Relaxed structures from a DFT study of interstitial Si in Si (Fd-3m)

They can include metastable forms and reference structures, such as a clean host or a free molecule. Learned potentials proposed many of the starting structures, and made any amorphous part.

A periodic cell (Si257, charge +2), relaxed in HSE06:
257
Lattice="-10.8781 10.8781 10.8781 10.8781 -10.8781 10.8781 10.8781 10.8781 -10.8781" pbc="T T T"
Si 9.517 9.517 -9.516
Si 10.877 8.16 -8.157
Si 8.158 10.877 -8.158
Si 9.519 6.801 -6.797
Si 6.799 9.518 -6.799
Si 5.439 5.448 -5.439
Si 10.884 5.445 -5.441
Si 8.158 8.16 -5.44
Si 5.438 10.876 -5.439
Si 8.161 13.593 -5.437
Si 4.084 4.091 -4.076
Si 9.531 4.092 -4.073
Si 6.8 6.804 -4.078
Si 12.241 6.802 -4.081
Si 4.079 9.518 -4.079
Si 9.517 9.52 -4.081
Si 6.795 12.236 -4.083
Si 5.43 2.742 -2.697
Si 10.882 2.719 -2.72
Si 2.717 5.444 -2.717
Si 8.157 5.443 -2.72
Si 13.595 5.436 -2.724
Si 5.438 8.16 -2.719
Si 10.875 8.156 -2.724
Si 2.72 10.877 -2.719
Si 8.152 10.876 -2.725
Si 5.441 13.593 -2.717
Si 2.728 16.294 -2.697
Si 20.395 1.357 -1.358
Si 1.362 4.08 -1.358
Si 12.24 4.078 -1.361
Si 17.683 4.066 -1.373
Si 4.081 6.801 -1.359
Si 9.517 6.802 -1.361
Si 1.362 9.517 -1.36
Si 6.796 9.52 -1.36
Si 4.077 12.236 -1.359
Si 9.505 12.244 -1.373
Si 6.795 14.956 -1.358
Si 4.084 1.363 -1.348
Si 9.531 1.366 -1.347
Si 6.805 4.092 -1.347
Si 1.353 14.944 -1.347
Si 4.073 17.674 -1.348
Si 1.356 20.391 -1.348
Si -0.003 0.002 0.005
Si 5.439 0 0.009
Si 10.884 -0.002 0.006
Si 16.316 -0.001 0
Si 2.717 2.722 0.005
Si 8.157 2.719 0.004
Si 13.595 2.715 -0.003
Si 19.036 2.716 0.001
Si 0.003 5.44 0.001
Si 5.436 5.445 0.006
Si 10.869 5.43 -0.008
Si 16.308 5.416 -0.023
Si 13.579 8.14 -0.02
Si 2.72 8.16 0
Si 8.153 8.156 -0.003
Si 0.004 10.88 -0.003
Si 5.438 10.877 0
Si 10.855 10.869 -0.023
Si 2.722 13.592 0.006
Si 8.154 13.597 0.001
Si 0 16.318 0.004
Si 4.079 -1.36 1.366
Si 9.519 -1.358 1.362
Si 14.957 -1.36 1.36
Si 1.363 1.356 1.362
Si 6.8 1.361 1.365
Si 12.241 1.358 1.363
Si 17.678 1.355 1.359
Si -1.347 4.066 1.354
Si 4.081 4.08 1.362
Si 9.517 4.078 1.363
Si 14.962 4.067 1.357
Si 1.364 6.797 1.359
Si 6.797 6.802 1.363
Si 12.228 6.79 1.351
Si -1.348 9.513 1.357
Si 4.079 9.518 1.36
Si 9.506 9.524 1.357
Si 1.361 12.235 1.363
Si 6.793 12.239 1.359
Si -1.359 14.959 1.363
Si 4.077 14.957 1.362
Si 1.358 17.676 1.365
Si 5.438 -2.719 2.722
Si 10.877 -2.718 2.721
Si 16.316 -2.717 2.72
Si 2.72 0 2.722
Si 8.158 -0.001 2.721
Si 13.598 -0.003 2.72
Si 0.005 2.714 2.722
Si 5.438 2.72 2.721
Si 10.875 2.715 2.717
Si 16.317 2.71 2.72
Si -2.697 5.416 2.728
Si 2.72 5.439 2.721
Si 8.153 5.436 2.717
Si 13.579 5.419 2.701
Si 10.858 8.14 2.701
Si 0.009 8.159 2.72
Si 5.436 8.159 2.72
Si -2.7 10.897 2.701
Si 2.722 10.878 2.72
Si 8.149 10.878 2.72
Si 0.004 13.601 2.717
Si 5.437 13.598 2.721
Si -2.717 16.322 2.717
Si 2.72 16.317 2.721
Si 4.079 -4.08 4.079
Si 9.517 -4.077 4.078
Si 14.957 -4.073 4.079
Si 1.359 -1.36 4.079
Si 6.799 -1.36 4.079
Si 12.237 -1.36 4.079
Si -1.359 1.358 4.078
Si 4.079 1.36 4.08
Si 9.517 1.358 4.081
Si 14.957 1.354 4.079
Si 1.362 4.079 4.078
Si 6.796 4.079 4.081
Si 12.234 4.067 4.085
Si 17.68 4.067 4.074
Si 14.957 6.746 4.079
Si -1.348 6.796 4.074
Si 4.079 6.798 4.079
Si 9.506 6.796 4.085
Si -4.027 9.518 4.079
Si 1.365 9.518 4.079
Si 6.793 9.518 4.079
Si 12.185 9.518 4.08
Si -1.348 12.241 4.085
Si 4.079 12.238 4.079
Si 9.506 12.241 4.074
Si -4.076 14.97 4.085
Si 1.362 14.958 4.081
Si 5.438 -5.439 5.438
Si 10.875 -5.434 5.441
Si 2.72 -2.719 5.437
Si 8.158 -2.719 5.438
Si 13.598 -2.717 5.439
Si -0.001 -0.001 5.438
Si 5.438 0 5.437
Si 10.877 -0.001 5.438
Si 2.72 2.72 5.438
Si 8.152 2.714 5.437
Si 13.597 2.71 5.439
Si 0.004 5.436 5.441
Si 5.438 5.439 5.438
Si 10.855 5.416 5.431
Si 2.722 8.159 5.439
Si 8.149 8.158 5.439
Si 0.009 10.878 5.439
Si 5.436 10.878 5.439
Si -2.697 13.621 5.431
Si 2.72 13.598 5.438
Si 8.153 13.601 5.441
Si -5.421 5.419 5.458
Si -2.7 8.14 5.458
Si 13.532 8.094 5.504
Si -5.375 10.943 5.504
Si 9.517 -6.798 6.796
Si 6.8 -4.081 6.794
Si 12.241 -4.078 6.796
Si 4.079 -1.36 6.793
Si 9.519 -1.361 6.797
Si 1.358 1.361 6.794
Si 6.795 1.356 6.797
Si 12.236 1.355 6.8
Si -1.359 4.078 6.796
Si 4.077 4.08 6.797
Si 9.505 4.066 6.805
Si 14.952 4.067 6.802
Si -4.071 6.79 6.808
Si 1.361 6.802 6.796
Si 6.793 6.797 6.8
Si -1.348 9.524 6.802
Si 4.079 9.518 6.799
Si 9.506 9.513 6.802
Si 1.364 12.239 6.8
Si 6.797 12.235 6.796
Si 4.081 14.957 6.797
Si 12.168 6.729 6.868
Si -6.799 9.518 6.852
Si -4.01 12.307 6.868
Si 5.439 -2.72 8.15
Si 2.719 0 8.15
Si 10.869 -8.15 8.167
Si 8.157 -5.438 8.155
Si 10.884 -2.717 8.153
Si 8.161 0.002 8.154
Si 0 2.719 8.155
Si 5.441 2.722 8.154
Si 10.878 2.716 8.158
Si -2.711 5.43 8.167
Si 2.722 5.445 8.153
Si 8.154 5.44 8.158
Si -5.421 8.14 8.179
Si 0.004 8.156 8.162
Si 5.437 8.16 8.159
Si 10.855 8.167 8.182
Si -8.177 10.897 8.178
Si -2.697 10.869 8.182
Si 2.72 10.877 8.159
Si 8.153 10.88 8.162
Si 5.436 13.592 8.153
Si 4.084 -4.083 9.507
Si 9.531 -4.086 9.506
Si 1.356 -1.354 9.507
Si 6.802 -1.365 9.506
Si 4.073 1.363 9.507
Si 9.519 1.357 9.517
Si 1.353 4.092 9.505
Si 6.795 4.08 9.517
Si -1.359 6.802 9.52
Si 4.077 6.801 9.518
Si 9.505 6.793 9.532
Si -4.076 9.524 9.531
Si 1.361 9.52 9.519
Si 6.796 9.517 9.519
Si 4.081 12.236 9.518
Si 8.181 -2.711 10.856
Si 5.457 0.018 10.859
Si 2.728 2.742 10.856
Si 8.167 2.728 10.87
Si -5.437 5.436 10.883
Si 0 5.443 10.879
Si 5.441 5.444 10.875
Si -8.159 8.159 10.888
Si -2.717 8.156 10.883
Si 2.72 8.16 10.878
Si 8.152 8.161 10.884
Si 6.868 -4.149 12.169
Si 4.079 -1.36 12.185
Si 1.29 1.429 12.169
Si 6.808 1.369 12.229
Si -1.373 4.092 12.232
Si 4.073 4.091 12.235
Si -4.083 6.802 12.24
Si 1.358 6.804 12.237
Si 6.795 6.801 12.242
Si 5.503 -2.784 13.533
Si 2.654 0.065 13.533
Si -0.023 2.742 13.607
Si 5.457 2.739 13.58
Si -2.726 5.445 13.6
Si 2.719 5.448 13.598
Si 4.079 -1.36 14.957
Si 4.079 1.413 14.958
Si -4.082 4.08 14.956
Si 1.356 4.091 14.952
Si -0.02 0.018 16.336
Si 2.701 2.739 16.336
Si 1.35 1.369 17.686

A periodic cell (Si257), relaxed in HSE06:
257
Lattice="-10.8781 10.8781 10.8781 10.8781 -10.8781 10.8781 10.8781 10.8781 -10.8781" pbc="T T T"
Si 10.878 8.16 -8.16
Si 9.521 6.801 -6.8
Si 12.236 9.518 -6.8
Si 9.516 12.237 -6.803
Si 5.44 5.438 -5.437
Si 10.884 5.445 -5.44
Si 8.153 8.156 -5.447
Si 10.874 10.878 -5.444
Si 8.154 13.597 -5.446
Si 5.44 16.31 -5.437
Si 4.087 4.084 -4.066
Si 9.531 4.09 -4.074
Si 6.799 6.799 -4.079
Si 12.24 6.802 -4.081
Si 9.507 9.519 -4.091
Si 6.768 12.241 -4.11
Si 8.109 10.873 -2.769
Si 5.451 2.728 -2.701
Si 10.883 2.719 -2.716
Si 16.318 2.718 -2.72
Si 2.721 5.441 -2.713
Si 8.161 5.443 -2.717
Si 13.597 5.425 -2.735
Si 5.431 8.156 -2.725
Si 10.87 8.162 -2.731
Si 5.432 13.597 -2.723
Si 2.719 16.303 -2.704
Si 4.085 1.364 -1.353
Si 14.959 1.358 -1.36
Si 1.36 4.08 -1.356
Si 12.242 4.078 -1.362
Si 4.077 6.801 -1.356
Si 9.519 6.804 -1.359
Si 14.952 6.783 -1.381
Si 1.358 9.517 -1.36
Si 6.786 9.519 -1.37
Si 12.206 9.542 -1.372
Si 4.074 12.237 -1.361
Si 9.434 12.263 -1.443
Si 1.358 14.947 -1.351
Si 6.785 14.968 -1.365
Si 9.548 1.363 -1.33
Si 6.803 4.09 -1.347
Si 10.784 10.934 -0.094
Si -0.001 0 -0.001
Si 5.442 0 0.004
Si 10.896 -0.002 0.018
Si 2.72 2.72 0.003
Si 8.161 2.719 0.006
Si 13.6 2.719 0
Si -0.001 5.44 0.001
Si 5.438 5.445 0.007
Si 10.875 5.432 -0.002
Si 13.558 8.148 -0.03
Si 2.718 8.16 0.001
Si 8.147 8.162 -0.008
Si -0.001 10.878 0
Si 5.434 10.878 -0.004
Si 2.717 13.591 0.006
Si 8.139 13.606 -0.013
Si 0 16.318 0
Si 9.506 9.542 1.329
Si 4.079 -1.36 1.36
Si 9.522 -1.361 1.365
Si 1.363 1.356 1.359
Si 6.799 1.359 1.364
Si 12.246 1.363 1.368
Si 17.676 1.358 1.358
Si -1.351 4.069 1.358
Si 4.079 4.08 1.362
Si 9.516 4.078 1.364
Si 14.962 4.079 1.354
Si 1.359 6.799 1.36
Si 6.796 6.802 1.363
Si 12.237 6.783 1.36
Si -1.359 9.518 1.36
Si 4.078 9.518 1.359
Si 1.359 12.234 1.363
Si 6.791 12.242 1.353
Si -1.357 14.959 1.361
Si 4.076 14.958 1.359
Si 1.359 17.677 1.36
Si -1.361 20.395 1.359
Si 5.437 -2.719 2.72
Si 10.878 -2.723 2.722
Si 2.719 -0.004 2.719
Si 8.159 -0.001 2.722
Si 13.597 -0.002 2.719
Si 19.035 -0.001 2.717
Si 0.005 2.713 2.718
Si 5.432 2.713 2.721
Si 10.877 2.719 2.723
Si 16.316 2.719 2.716
Si -2.705 5.425 2.719
Si 2.719 5.439 2.719
Si 8.142 5.425 2.719
Si 13.597 5.425 2.719
Si 10.847 8.148 2.681
Si 0 8.16 2.718
Si 5.437 8.16 2.72
Si -2.709 10.876 2.729
Si 2.719 10.874 2.719
Si 8.147 10.876 2.71
Si 0.002 13.599 2.721
Si 5.435 13.599 2.718
Si -2.713 16.319 2.721
Si 2.719 16.318 2.719
Si 4.078 -4.079 4.079
Si 14.958 -4.081 4.08
Si 6.798 -1.361 4.08
Si 12.236 -1.362 4.08
Si 17.672 -1.361 4.074
Si 4.075 1.355 4.079
Si 9.517 1.358 4.081
Si 14.948 1.363 4.07
Si 1.359 4.08 4.077
Si 6.789 4.069 4.08
Si 12.232 4.079 4.085
Si -1.359 6.802 4.076
Si 4.078 6.799 4.079
Si 9.496 6.782 4.074
Si 14.956 6.783 4.079
Si -4.068 9.542 4.11
Si 1.36 9.518 4.08
Si 6.797 9.518 4.079
Si -1.354 12.242 4.086
Si 4.079 12.234 4.075
Si 9.502 12.243 4.07
Si -4.067 14.962 4.088
Si 1.361 14.958 4.079
Si 6.794 14.959 4.078
Si 12.151 9.425 4.166
Si 5.437 -5.438 5.439
Si 10.877 -5.44 5.439
Si 2.72 -2.718 5.438
Si 8.158 -2.722 5.438
Si 13.594 -2.723 5.438
Si 5.438 0 5.439
Si 10.876 -0.002 5.441
Si 16.298 -0.002 5.42
Si 2.717 2.72 5.436
Si 8.158 2.718 5.44
Si 13.593 2.719 5.439
Si -0.001 5.445 5.432
Si 5.438 5.44 5.438
Si 10.876 5.444 5.441
Si -2.709 8.162 5.446
Si 2.72 8.16 5.438
Si 8.156 8.155 5.435
Si 0.004 10.878 5.442
Si 5.439 10.878 5.439
Si 2.72 13.591 5.433
Si 8.153 13.601 5.44
Si -5.346 10.934 5.532
Si -2.701 13.606 5.452
Si 9.517 -6.799 6.799
Si 6.799 -4.079 6.798
Si 12.239 -4.083 6.799
Si 4.078 -1.36 6.797
Si 9.516 -1.363 6.8
Si 14.951 -1.361 6.794
Si 1.352 1.364 6.792
Si 6.798 1.357 6.799
Si 12.235 1.358 6.799
Si -1.366 4.09 6.785
Si 4.077 4.08 6.795
Si 9.519 4.08 6.797
Si 14.952 4.078 6.8
Si -4.081 6.804 6.797
Si 1.36 6.801 6.795
Si 6.798 6.8 6.8
Si 12.242 6.782 6.82
Si -6.769 9.542 6.81
Si -1.349 9.519 6.809
Si 4.079 9.517 6.799
Si 9.523 9.511 6.793
Si 1.363 12.237 6.8
Si 6.798 12.236 6.799
Si 4.08 14.948 6.789
Si -3.997 12.263 6.882
Si 2.709 -0.002 8.148
Si -0.014 2.728 8.139
Si 10.876 -8.155 8.163
Si 8.157 -5.439 8.16
Si 5.434 -2.723 8.157
Si 10.879 -2.722 8.158
Si 8.154 -0.004 8.162
Si 13.594 -0.001 8.157
Si 5.44 2.723 8.153
Si 10.876 2.718 8.158
Si -2.723 5.443 8.155
Si 2.717 5.441 8.151
Si 8.159 5.439 8.157
Si -5.433 8.162 8.169
Si 0.006 8.156 8.163
Si 5.437 8.156 8.159
Si 10.881 8.155 8.16
Si -8.15 10.876 8.169
Si -2.672 10.873 8.207
Si 2.721 10.877 8.159
Si 8.161 10.874 8.155
Si 6.796 -6.798 9.52
Si 9.518 -4.079 9.517
Si 6.793 -1.367 9.523
Si 4.069 1.365 9.502
Si 9.517 1.357 9.518
Si 1.35 4.084 9.505
Si 6.798 4.079 9.518
Si -6.803 6.802 9.52
Si -1.361 6.799 9.517
Si 4.077 6.796 9.518
Si 9.517 6.8 9.519
Si -9.519 9.518 9.52
Si -4.07 9.519 9.53
Si 1.364 9.518 9.522
Si 6.8 9.515 9.517
Si 9.517 12.236 9.518
Si 8.158 -8.16 10.876
Si 5.44 -5.434 10.876
Si 8.159 -2.723 10.882
Si 5.449 0.036 10.867
Si 2.726 2.737 10.856
Si 8.163 2.723 10.877
Si -5.447 5.445 10.878
Si -0.003 5.438 10.876
Si 5.439 5.438 10.877
Si -8.161 8.16 10.879
Si -2.716 8.156 10.885
Si 2.721 8.155 10.879
Si 8.157 8.156 10.879
Si 5.44 10.876 10.876
Si 1.249 1.443 12.128
Si 6.819 -4.096 12.243
Si 4.165 -1.452 12.151
Si 6.814 1.365 12.247
Si -1.374 4.084 12.229
Si 4.077 4.08 12.239
Si -4.084 6.801 12.239
Si 1.358 6.797 12.237
Si 6.799 6.796 12.239
Si 4.079 9.517 12.237
Si 1.872 -0.708 12.751
Si 5.468 -2.73 13.636
Si -0.022 2.737 13.604
Si 5.46 2.737 13.59
Si -2.727 5.441 13.595
Si 2.719 5.439 13.597
Si 5.437 8.155 13.595
Si 3.566 -0.708 14.444
Si 6.8 -6.8 14.953
Si 1.36 4.08 14.956
Si -1.361 6.796 14.956
Si 4.188 1.443 15.067
Si 2.757 -2.73 16.347
Si -0.011 0.036 16.327
Si 2.712 2.737 16.338
Si 1.368 1.365 17.693

A periodic cell (Si257, charge -1, net moment 1 μB), relaxed in HSE06:
257
Lattice="-10.8781 10.8781 10.8781 10.8781 -10.8781 10.8781 10.8781 10.8781 -10.8781" pbc="T T T"
Si 9.515 9.516 -9.517
Si 8.156 10.875 -8.157
Si 14.953 6.799 -6.798
Si 12.234 9.516 -6.798
Si 9.518 12.234 -6.798
Si 5.429 5.432 -5.429
Si 16.313 5.439 -5.439
Si 8.154 8.157 -5.438
Si 13.595 8.157 -5.438
Si 10.876 10.876 -5.438
Si 8.157 13.594 -5.439
Si 6.796 6.795 -4.08
Si 12.237 6.794 -4.08
Si 4.077 9.517 -4.079
Si 9.513 9.518 -4.08
Si 6.79 12.238 -4.084
Si 4.071 4.099 -4.045
Si 5.443 2.725 -2.713
Si 10.877 2.719 -2.719
Si 8.157 5.438 -2.718
Si 13.6 5.427 -2.728
Si 2.722 5.458 -2.696
Si 5.437 8.158 -2.719
Si 10.875 8.156 -2.725
Si 2.719 10.878 -2.719
Si 8.146 10.881 -2.728
Si 5.43 13.599 -2.724
Si 2.716 16.298 -2.696
Si 4.082 1.363 -1.359
Si 14.956 1.358 -1.358
Si 20.395 1.357 -1.358
Si 1.361 4.08 -1.358
Si 6.799 4.08 -1.354
Si 12.238 4.077 -1.361
Si 17.681 4.068 -1.369
Si 9.518 6.799 -1.36
Si 14.964 6.781 -1.377
Si 1.36 9.519 -1.358
Si 6.796 9.519 -1.361
Si 12.236 9.517 -1.375
Si 4.077 12.238 -1.358
Si 9.5 12.246 -1.377
Si 6.787 14.962 -1.369
Si 4.076 17.676 -1.358
Si 9.532 1.36 -1.343
Si 4.079 6.813 -1.343
Si 1.359 14.943 -1.343
Si 5.439 0.004 0.001
Si 10.888 0.002 0.011
Si 16.306 -0.002 0.011
Si 2.722 2.72 0.001
Si 8.163 2.725 0.006
Si 13.599 2.72 0.001
Si 19.039 2.714 0.002
Si 0.004 5.436 0.002
Si 5.443 5.444 0.006
Si 10.881 5.441 -0.001
Si 16.329 5.424 -0.01
Si 13.591 8.134 -0.037
Si 2.721 8.169 0.011
Si 8.16 8.163 -0.001
Si -0.001 10.876 0.001
Si 5.438 10.88 0
Si 10.853 10.872 -0.037
Si 2.717 13.587 0.011
Si 8.143 13.61 -0.01
Si -0.006 16.312 0.006
Si 5.433 16.32 0.002
Si 2.715 19.036 0.001
Si -0.001 21.753 0.001
Si 4.071 -1.352 1.358
Si 9.519 -1.358 1.362
Si 14.95 -1.362 1.368
Si 1.367 1.352 1.358
Si 6.801 1.362 1.361
Si 12.244 1.362 1.368
Si 17.675 1.358 1.362
Si -1.334 4.053 1.36
Si 4.081 4.082 1.361
Si 9.523 4.085 1.364
Si 14.962 4.079 1.357
Si 1.361 6.8 1.362
Si 6.804 6.804 1.364
Si 12.25 6.795 1.355
Si 4.081 9.525 1.367
Si 9.514 9.532 1.355
Si 1.357 12.231 1.368
Si 6.798 12.243 1.357
Si -1.366 14.952 1.364
Si 4.077 14.956 1.362
Si 1.356 17.674 1.361
Si 5.422 -2.703 2.721
Si 10.876 -2.719 2.72
Si 16.311 -2.725 2.723
Si 2.719 0 2.722
Si 8.16 0.003 2.721
Si 13.597 0 2.727
Si 0.016 2.703 2.722
Si 5.443 2.725 2.721
Si 10.882 2.725 2.723
Si 16.318 2.719 2.72
Si -2.677 5.395 2.725
Si 2.722 5.441 2.721
Si 13.608 5.439 2.722
Si 8.172 5.453 2.728
Si 0 8.157 2.72
Si 5.444 8.164 2.723
Si 10.887 8.168 2.691
Si -2.72 10.867 2.722
Si 2.719 10.878 2.727
Si 8.158 10.889 2.722
Si -0.006 13.593 2.723
Si 5.438 13.599 2.72
Si 2.716 16.315 2.721
Si -0.006 19.032 2.721
Si 9.514 -4.075 4.081
Si 6.797 -1.356 4.08
Si 12.238 -1.362 4.08
Si 17.672 -1.363 4.079
Si 4.081 1.362 4.08
Si 9.521 1.363 4.079
Si 14.956 1.362 4.08
Si -4.077 4.075 4.081
Si 1.362 4.079 4.08
Si 6.805 4.087 4.081
Si 12.24 4.087 4.081
Si -1.356 6.795 4.081
Si 4.081 6.803 4.079
Si 9.537 6.818 4.086
Si 1.357 9.519 4.08
Si 6.806 9.521 4.081
Si 12.191 9.472 4.142
Si -1.368 12.235 4.081
Si 4.081 12.237 4.08
Si 1.356 14.954 4.079
Si -1.368 17.67 4.081
Si 8.158 -2.716 5.439
Si 13.598 -2.723 5.439
Si 5.44 0.002 5.44
Si 10.882 0.001 5.437
Si 16.312 -0.001 5.437
Si 2.721 2.721 5.44
Si 8.161 2.721 5.44
Si 13.596 2.723 5.439
Si 0.003 5.44 5.439
Si 5.44 5.443 5.44
Si 10.886 5.446 5.449
Si 16.313 5.438 5.433
Si -2.72 8.162 5.433
Si 2.72 8.163 5.437
Si 8.165 8.168 5.449
Si -0.004 10.879 5.439
Si 5.442 10.877 5.439
Si -2.727 13.589 5.449
Si 2.718 13.593 5.437
Si 8.157 13.594 5.433
Si -0.002 16.314 5.44
Si 13.611 8.136 5.456
Si -5.417 10.864 5.456
Si 10.855 10.892 5.455
Si 6.802 -4.083 6.796
Si 12.241 -4.082 6.8
Si 4.081 -1.362 6.796
Si 9.526 -1.36 6.794
Si 1.357 1.362 6.796
Si 6.802 1.36 6.798
Si 12.239 1.361 6.799
Si -1.364 4.083 6.796
Si 4.079 4.084 6.798
Si 9.52 4.083 6.798
Si 14.953 4.082 6.799
Si -4.085 6.803 6.793
Si 1.359 6.807 6.794
Si 6.801 6.801 6.798
Si 12.244 6.779 6.833
Si -6.801 9.52 6.807
Si -1.363 9.522 6.8
Si 4.08 9.52 6.799
Si 9.498 9.526 6.833
Si -4.06 12.231 6.833
Si 1.358 12.237 6.799
Si 6.801 12.234 6.8
Si 4.078 14.949 6.794
Si -1.364 14.955 6.798
Si 8.17 -0.003 8.15
Si 2.716 5.451 8.15
Si 10.88 -8.162 8.161
Si 8.164 -5.445 8.153
Si 5.443 -2.724 8.153
Si 10.886 -2.721 8.154
Si 2.719 0 8.15
Si -0.005 2.724 8.153
Si 5.441 2.722 8.153
Si 10.878 2.72 8.159
Si -2.726 5.445 8.153
Si 8.159 5.44 8.16
Si -5.443 8.162 8.161
Si -0.002 8.167 8.154
Si 5.439 8.16 8.159
Si 10.872 8.154 8.165
Si -8.159 10.878 8.169
Si -2.701 10.881 8.182
Si 2.719 10.878 8.159
Si 8.139 10.875 8.182
Si 5.44 13.589 8.154
Si 9.529 -4.084 9.509
Si 6.816 -1.368 9.501
Si 4.079 1.361 9.504
Si 9.52 1.359 9.517
Si 1.351 4.097 9.501
Si 6.798 4.079 9.518
Si -1.365 6.81 9.509
Si 4.078 6.801 9.517
Si 9.517 6.798 9.524
Si -4.079 9.521 9.52
Si 1.359 9.52 9.52
Si 6.784 9.518 9.535
Si 12.234 9.515 9.519
Si 5.463 0.006 10.841
Si 2.725 2.744 10.841
Si 8.172 -2.732 10.868
Si 8.156 2.715 10.877
Si 5.434 5.437 10.877
Si -0.013 5.454 10.868
Si -2.723 8.164 10.88
Si 2.717 8.159 10.879
Si 8.152 8.153 10.884
Si 4.192 -1.473 12.122
Si 1.245 1.473 12.122
Si 6.874 -4.155 12.219
Si 9.518 -1.365 12.235
Si 6.802 1.347 12.233
Si 4.065 4.083 12.233
Si -1.436 4.155 12.219
Si -4.107 6.826 12.238
Si 1.354 6.799 12.235
Si 6.793 6.793 12.243
Si 5.52 -2.801 13.543
Si -0.082 2.801 13.543
Si 5.429 2.71 13.57
Si 2.708 5.439 13.6
Si 8.144 5.425 13.606
Si -2.764 5.483 13.603
Si 3.58 -0.861 14.239
Si 1.857 0.861 14.239
Si 4.097 -4.071 14.937
Si 6.789 -1.379 14.937
Si -1.352 1.379 14.937
Si 1.34 4.071 14.937
Si 4.124 1.405 15.02
Si -4.085 4.083 14.959
Si 6.779 4.06 14.964
Si 4.076 6.791 14.96
Si 2.705 2.742 16.334
Si 0.003 5.44 16.311
Si 1.361 1.358 17.685
Si -1.356 4.075 17.671
